Relaxed structures: R-3c Ga2O3(01-12) on 4H SiC(11-20)

2 cells of Ga2O3(01-12) on 1 of SiC(11-20), with [01-1-1] along [1-100]; the film is strained by +0.9% and +0.1% in the plane and −0.4% along its normal. The learned potential PET-MAD placed the film on the substrate, for up to three pairs of terminations. DFT then relaxed up to 6 Å on each side of the interface, with the rest of the substrate held and the rest of the film rigid, and the same atoms of each slab alone.

The strained slab of R-3c Ga2O3(01-12) alone (40 Ga and 60 O atoms), relaxed in r2SCAN+rVV10:
100
Lattice="5.3243 0 0 0 10.0628 0 0 0 30.24" pbc="T T F"
O 2.084 2.945 6.835
O 4.747 3.965 6.835
O 2.085 7.976 6.835
O 4.747 8.997 6.835
Ga 0.307 2.374 7.248
Ga 2.97 4.536 7.247
Ga 0.308 7.406 7.248
Ga 2.97 9.567 7.247
O 1.517 0.651 7.798
O 4.18 1.226 7.798
O 1.517 5.683 7.798
O 4.18 6.258 7.798
Ga 2.682 2.154 8.603
Ga 0.02 4.755 8.603
Ga 2.682 7.186 8.603
Ga 0.02 9.787 8.603
O 0.748 2.987 9.049
O 3.409 3.924 9.049
O 0.748 8.018 9.049
O 3.409 8.955 9.048
O 5.187 0.454 10.382
O 2.525 1.425 10.381
O 5.187 5.486 10.382
O 2.525 6.456 10.381
Ga 0.611 2.198 10.763
Ga 3.273 4.713 10.763
Ga 0.611 7.229 10.763
Ga 3.273 9.744 10.763
O 4.475 3.189 11.524
O 1.813 3.721 11.524
O 4.475 8.221 11.524
O 1.813 8.753 11.524
Ga 3.011 2.195 12.254
Ga 0.349 4.715 12.253
Ga 3.011 7.227 12.254
Ga 0.349 9.746 12.253
O 3.764 0.445 12.591
O 1.103 1.435 12.592
O 3.764 5.477 12.591
O 1.103 6.467 12.592
O 2.848 2.961 14.016
O 0.187 3.954 14.015
O 2.848 7.993 14.016
O 0.187 8.985 14.015
Ga 0.943 2.205 14.353
Ga 3.605 4.714 14.354
Ga 0.943 7.236 14.353
Ga 3.605 9.745 14.354
O 2.139 0.672 15.112
O 4.8 1.21 15.111
O 2.139 5.704 15.112
O 4.8 6.241 15.111
Ga 3.335 2.199 15.871
Ga 0.673 4.711 15.871
Ga 3.335 7.231 15.871
Ga 0.673 9.742 15.871
O 1.426 2.961 16.208
O 4.089 3.951 16.209
O 1.426 7.992 16.208
O 4.089 8.982 16.209
O 0.51 0.446 17.633
O 3.173 1.438 17.632
O 0.51 5.477 17.633
O 3.173 6.469 17.632
Ga 1.267 2.198 17.971
Ga 3.929 4.721 17.971
Ga 1.267 7.23 17.971
Ga 3.929 9.752 17.971
O 5.125 3.188 18.729
O 2.462 3.726 18.728
O 5.125 8.22 18.729
O 2.462 8.757 18.728
Ga 3.659 2.202 19.478
Ga 0.998 4.714 19.478
Ga 3.659 7.234 19.478
Ga 0.998 9.746 19.478
O 4.416 0.461 19.852
O 1.752 1.425 19.851
O 4.416 5.492 19.852
O 1.752 6.457 19.851
O 3.516 2.993 21.197
O 0.854 3.925 21.197
O 3.516 8.024 21.197
O 0.854 8.956 21.197
Ga 1.596 2.152 21.634
Ga 4.259 4.765 21.634
Ga 1.596 7.184 21.634
Ga 4.259 9.796 21.634
O 2.753 0.647 22.442
O 0.089 1.239 22.438
O 2.753 5.679 22.442
O 0.089 6.271 22.438
Ga 3.976 2.389 22.995
Ga 1.313 4.53 22.994
Ga 3.976 7.42 22.995
Ga 1.313 9.562 22.994
O 2.197 2.936 23.419
O 4.86 3.982 23.422
O 2.197 7.968 23.419
O 4.86 9.013 23.422
